Relaxed surfaces of C4Na3S (P3m1)

Miller indices refer to the conventional cell with roughly a = 4.9 Å, c = 14.8 Å. A slab's termination, or an adsorbate's site, needn't be the most stable one. Unless it was free, the lattice is the bulk crystal's, which may come from another functional.

A (0001) slab (8 C, 6 Na and 2 S atoms), relaxed in r2SCAN+rVV10 with the first 4 atoms held:
16
Lattice="4.8931 0 0 -2.4465 4.2375 0 0 0 27.0821" pbc="T T F"
Na 0 2.825 12.373
Na 0 0 14.489
S 0 2.825 15.121
Na 2.447 1.413 16.061
C 1.225 0.707 7.493
C 3.669 0.707 7.493
C 0 1.414 7.493
C 2.447 1.413 7.496
C 0 2.825 7.496
C 2.447 2.824 7.493
C -1.222 3.531 7.493
C 1.222 3.531 7.493
Na 0 0 10.005
Na 0 2.825 17.908
S 2.447 1.413 18.805
Na 0 0 19.526

A (0001) slab (8 C, 6 Na and 2 S atoms), relaxed in r2SCAN+rVV10 with the first 3 atoms held:
16
Lattice="4.8931 0 0 -2.4465 4.2375 0 0 0 27.3211" pbc="T T F"
Na 0 2.825 13.023
S 2.447 1.413 13.784
Na 0 0 14.709
Na 0 2.825 7.379
Na 0 0 9.579
S 0 2.825 10.155
Na 2.447 1.413 11.092
C 1.226 0.708 17.438
C 3.667 0.708 17.438
C 0 1.414 17.433
C 2.447 1.413 17.443
C 0 2.825 17.429
C 2.447 2.822 17.438
C -1.222 3.53 17.433
C 1.222 3.53 17.433
Na 0 0 20.029
